Relaxed structures: I4/mmm TiAl3(001) on R-3m CaCN2(01-12)

4 cells of TiAl3(001) on 3 of CaCN2(01-12), with [110] along [01-1-1]; the film is strained by +1.9% and −0.3% in the plane and −0.3% along its normal. The learned potential PET-MAD placed the film on the substrate, for up to three pairs of terminations. DFT then relaxed up to 6 Å on each side of the interface, with the rest of the substrate held and the rest of the film rigid, and the same atoms of each slab alone.

The interface (36 Al, 21 C, 21 Ca, 42 N and 12 Ti atoms), relaxed in r2SCAN+rVV10:
132
Lattice="0 5.3789 0 -11.0007 0 0 0 0 44.8" pbc="T T F"
N -9.166 1.681 6.722
N -5.499 1.681 6.722
N -1.832 1.681 6.722
C -9.165 0.521 7.086
C -5.498 0.521 7.086
C -1.831 0.521 7.086
Ca -10.997 3.148 7.163
Ca -7.33 3.148 7.163
Ca -3.663 3.148 7.163
N -9.164 4.724 7.476
N -5.497 4.724 7.476
N -1.83 4.724 7.476
N -7.334 2.965 9.564
N -3.667 2.965 9.564
N 0 2.965 9.564
C -7.334 1.831 10.024
C -3.667 1.831 10.024
C 0 1.831 10.024
Ca -9.166 4.524 9.983
Ca -5.499 4.524 9.983
Ca -1.832 4.524 9.983
N -7.333 0.696 10.486
N -3.666 0.696 10.486
N 0.001 0.696 10.486
N -9.167 4.2 12.444
N -5.5 4.2 12.444
N -1.833 4.2 12.444
Ca -7.334 0.379 12.928
Ca -3.667 0.379 12.928
Ca 0 0.379 12.928
C -9.167 3.069 12.928
C -5.5 3.069 12.928
C -1.833 3.069 12.928
N -9.167 1.938 13.412
N -5.5 1.938 13.412
N -1.833 1.938 13.412
N -7.334 0.071 15.363
N -3.667 0.071 15.363
N 0 0.071 15.363
Ca -9.167 1.629 15.847
Ca -5.5 1.629 15.847
Ca -1.833 1.629 15.847
C -7.334 4.319 15.847
C -3.667 4.319 15.847
C 0 4.319 15.847
N -7.334 3.188 16.331
N -3.667 3.188 16.331
N 0 3.188 16.331
N -9.167 1.321 18.282
N -5.5 1.321 18.282
N -1.833 1.321 18.282
C -9.167 0.19 18.766
C -5.5 0.19 18.766
C -1.833 0.19 18.766
Ca -7.334 2.879 18.766
Ca -3.667 2.879 18.766
Ca 0 2.879 18.766
N -9.167 4.438 19.251
N -5.5 4.438 19.251
N -1.833 4.438 19.251
N -10.934 2.527 21.188
N -3.732 2.527 21.188
N -7.333 2.687 21.206
C -3.651 1.381 21.619
C -0.014 1.381 21.619
C -7.333 1.561 21.694
Ca -1.833 3.967 21.672
Ca -9.155 4.21 21.685
Ca -5.512 4.21 21.685
N -3.58 0.239 22.067
N -0.085 0.239 22.066
N -7.333 0.441 22.196
N -1.832 2.14 23.933
N -9.143 4.2 24.129
N -5.521 4.2 24.129
Ca -3.601 0.431 24.508
Ca -0.062 0.432 24.508
C -1.831 3.189 24.541
Ca -7.332 0.497 24.678
C -9.307 3.112 24.656
C -5.357 3.112 24.657
N -1.831 4.303 25.1
N -9.447 1.996 25.171
N -5.216 1.997 25.172
Ti -9.955 1.83 27.317
Ti -4.706 1.83 27.317
Ti -1.83 4.516 27.28
Al -1.83 1.778 27.467
Al -10.058 4.547 27.557
Al -4.602 4.547 27.558
Al -7.33 1.757 27.698
Ti -7.33 4.472 27.674
Al -3.2 3.167 29.545
Al -0.459 3.167 29.545
Al -3.2 0.481 29.57
Al -0.459 0.481 29.569
Al -8.717 3.167 29.638
Al -5.943 3.167 29.638
Al -8.715 0.459 29.655
Al -5.945 0.459 29.656
Al -10.087 1.824 31.704
Al -4.572 1.824 31.704
Ti -1.83 1.821 31.693
Ti -10.099 4.511 31.729
Al -7.33 4.505 31.737
Ti -4.561 4.511 31.729
Al -1.829 4.51 31.691
Ti -7.33 1.819 31.752
Al -8.704 0.475 33.837
Al -5.956 0.478 33.838
Al -3.204 0.475 33.837
Al -0.456 0.478 33.838
Al -8.706 3.168 33.838
Al -5.954 3.165 33.837
Al -3.206 3.168 33.838
Al -0.454 3.165 33.837
Al -7.331 1.82 35.916
Al -1.831 1.82 35.916
Al -10.081 4.51 35.916
Al -4.581 4.51 35.916
Ti -10.08 1.818 35.978
Ti -4.58 1.818 35.978
Ti -7.33 4.508 35.978
Ti -1.83 4.508 35.978
Al -8.706 0.479 38.003
Al -5.956 0.476 38.001
Al -3.206 0.479 38.003
Al -0.455 0.476 38.001
Al -8.706 3.165 38.001
Al -5.956 3.168 38.003
Al -3.206 3.165 38.001
Al -0.455 3.168 38.003

The strained slab of I4/mmm TiAl3(001) alone (36 Al and 12 Ti atoms), relaxed in r2SCAN+rVV10:
48
Lattice="0 5.3789 0 -11.0007 0 0 0 0 24" pbc="T T F"
Al -7.332 1.79 6.715
Al -1.831 1.79 6.713
Al -10.075 4.476 6.714
Al -4.574 4.476 6.714
Ti -10.084 1.786 6.787
Ti -4.583 1.787 6.787
Ti -7.322 4.48 6.787
Ti -1.822 4.479 6.787
Al -8.702 0.445 8.875
Al -5.952 0.444 8.876
Al -3.202 0.444 8.875
Al -0.452 0.444 8.876
Al -8.704 3.134 8.877
Al -5.953 3.133 8.873
Al -3.203 3.134 8.878
Al -0.453 3.133 8.873
Al -10.079 1.789 10.973
Ti -7.329 1.788 11.034
Al -4.579 1.789 10.974
Ti -1.828 1.789 11.033
Ti -10.076 4.479 11.034
Al -7.327 4.478 10.973
Ti -4.576 4.479 11.033
Al -1.826 4.478 10.973
Al -8.702 0.444 13.133
Al -5.954 0.446 13.135
Al -3.201 0.444 13.133
Al -0.453 0.446 13.135
Al -8.704 3.136 13.135
Al -5.951 3.133 13.133
Al -3.203 3.136 13.135
Al -0.451 3.133 13.133
Al -7.328 1.788 15.212
Al -1.828 1.788 15.212
Al -10.078 4.478 15.212
Al -4.578 4.478 15.212
Ti -10.077 1.787 15.274
Ti -4.577 1.787 15.274
Ti -7.327 4.476 15.274
Ti -1.827 4.476 15.274
Al -8.703 0.447 17.3
Al -5.953 0.444 17.298
Al -3.203 0.447 17.3
Al -0.453 0.444 17.298
Al -8.703 3.133 17.298
Al -5.953 3.136 17.3
Al -3.203 3.133 17.298
Al -0.453 3.136 17.3

The interface (36 Al, 21 C, 21 Ca, 42 N and 12 Ti atoms), relaxed in r2SCAN+rVV10:
132
Lattice="0 5.3789 0 -11.0007 0 0 0 0 44.8" pbc="T T F"
N -9.166 1.681 6.731
N -5.499 1.681 6.731
N -1.832 1.681 6.731
C -9.165 0.521 7.095
C -5.498 0.521 7.095
C -1.831 0.521 7.095
Ca -10.997 3.148 7.173
Ca -7.33 3.148 7.173
Ca -3.663 3.148 7.173
N -9.164 4.724 7.486
N -5.497 4.724 7.486
N -1.83 4.724 7.486
N -7.334 2.965 9.573
N -3.667 2.965 9.573
N 0 2.965 9.573
C -7.334 1.831 10.033
C -3.667 1.831 10.033
C 0 1.831 10.033
Ca -9.166 4.524 9.992
Ca -5.499 4.524 9.992
Ca -1.832 4.524 9.992
N -7.333 0.696 10.495
N -3.666 0.696 10.495
N 0.001 0.696 10.495
N -9.167 4.2 12.453
N -5.5 4.2 12.453
N -1.833 4.2 12.453
Ca -7.334 0.379 12.937
Ca -3.667 0.379 12.937
Ca 0 0.379 12.937
C -9.167 3.069 12.937
C -5.5 3.069 12.937
C -1.833 3.069 12.937
N -9.167 1.938 13.421
N -5.5 1.938 13.421
N -1.833 1.938 13.421
N -7.334 0.071 15.372
N -3.667 0.071 15.372
N 0 0.071 15.372
Ca -9.167 1.629 15.856
Ca -5.5 1.629 15.856
Ca -1.833 1.629 15.856
C -7.334 4.319 15.856
C -3.667 4.319 15.856
C 0 4.319 15.856
N -7.334 3.188 16.341
N -3.667 3.188 16.341
N 0 3.188 16.341
N -9.167 1.321 18.291
N -5.5 1.321 18.291
N -1.833 1.321 18.291
C -9.167 0.19 18.776
C -5.5 0.19 18.776
C -1.833 0.19 18.776
Ca -7.334 2.879 18.776
Ca -3.667 2.879 18.776
Ca 0 2.879 18.776
N -9.167 4.438 19.26
N -5.5 4.438 19.26
N -1.833 4.438 19.26
N -7.315 2.568 21.208
N -3.656 2.587 21.209
N -0.004 2.563 21.215
C -10.987 1.446 21.724
C -7.325 1.445 21.703
C -3.656 1.474 21.726
Ca -9.159 4.133 21.66
Ca -5.485 4.149 21.696
Ca -1.825 4.16 21.692
N -10.97 0.325 22.231
N -7.335 0.319 22.198
N -3.657 0.359 22.247
N -9.138 3.702 24.03
N -5.466 3.769 24.099
N -1.844 3.8 24.083
C -9.142 2.626 24.596
C -5.596 2.68 24.634
C -1.688 2.723 24.633
Ca -7.351 5.318 24.619
Ca -3.634 0.076 24.679
Ca -10.936 5.298 24.664
N -9.145 1.546 25.201
N -5.711 1.591 25.215
N -1.543 1.638 25.212
Al -9.133 1.597 27.281
Al -6.275 1.599 27.332
Al -1.03 1.676 27.298
Al -9.162 4.291 27.523
Al -6.408 4.318 27.567
Al -3.666 4.287 27.571
Al -0.909 4.325 27.562
Al -3.654 1.596 27.7
Ti -10.533 0.348 29.418
Ti -7.777 2.904 29.42
Ti -2.257 2.947 29.521
Al -10.521 3.015 29.549
Al -7.791 0.235 29.564
Ti -5.054 0.29 29.551
Al -2.28 0.258 29.626
Al -5.034 2.978 29.621
Al -9.158 1.622 31.61
Al -6.417 1.615 31.631
Al -0.894 1.628 31.627
Al -9.155 4.31 31.627
Al -6.418 4.307 31.641
Al -0.889 4.313 31.638
Al -3.656 1.62 31.655
Al -3.654 4.309 31.651
Ti -7.78 0.276 33.737
Ti -2.279 0.276 33.737
Ti -10.53 2.966 33.737
Ti -5.029 2.966 33.737
Al -10.532 0.276 33.801
Al -5.032 0.276 33.801
Al -7.782 2.966 33.801
Al -2.282 2.966 33.801
Al -9.158 1.62 35.934
Al -6.406 1.621 35.935
Al -3.657 1.62 35.934
Al -0.906 1.621 35.935
Al -9.156 4.311 35.935
Al -6.407 4.31 35.934
Al -3.656 4.311 35.935
Al -0.907 4.31 35.934
Ti -10.534 0.271 37.972
Ti -5.033 0.271 37.972
Ti -7.784 2.96 37.972
Ti -2.283 2.96 37.972
Al -7.785 0.272 38.08
Al -2.284 0.272 38.08
Al -10.535 2.961 38.08
Al -5.034 2.961 38.08

The strained slab of I4/mmm TiAl3(001) alone (36 Al and 12 Ti atoms), relaxed in r2SCAN+rVV10:
48
Lattice="0 5.3789 0 -11.0007 0 0 0 0 24" pbc="T T F"
Al -9.123 1.612 6.718
Al -6.373 1.613 6.717
Al -3.623 1.612 6.718
Al -0.873 1.613 6.717
Al -9.123 4.303 6.717
Al -6.373 4.302 6.718
Al -3.623 4.303 6.717
Al -0.873 4.302 6.718
Ti -10.499 0.268 8.7
Ti -4.998 0.268 8.7
Ti -7.749 2.957 8.7
Ti -2.248 2.957 8.7
Al -7.749 0.268 8.811
Al -2.248 0.268 8.811
Al -10.499 2.958 8.811
Al -4.998 2.958 8.811
Al -9.125 1.613 10.855
Al -6.374 1.613 10.855
Al -3.624 1.613 10.855
Al -0.874 1.613 10.855
Al -9.124 4.302 10.855
Al -6.374 4.302 10.855
Al -3.624 4.302 10.855
Al -0.874 4.302 10.855
Al -10.502 0.268 13.018
Ti -7.749 0.268 12.954
Al -5.001 0.268 13.018
Ti -2.249 0.268 12.954
Ti -10.499 2.957 12.954
Al -7.752 2.958 13.018
Ti -4.999 2.957 12.954
Al -2.251 2.958 13.018
Al -9.127 1.612 15.151
Al -6.376 1.613 15.152
Al -3.627 1.612 15.151
Al -0.875 1.613 15.152
Al -9.126 4.302 15.152
Al -6.377 4.301 15.151
Al -3.625 4.302 15.152
Al -0.876 4.301 15.151
Ti -10.503 0.263 17.189
Ti -5.003 0.263 17.189
Ti -7.753 2.952 17.189
Ti -2.253 2.952 17.189
Al -7.754 0.263 17.297
Al -2.254 0.263 17.297
Al -10.504 2.953 17.297
Al -5.004 2.953 17.297
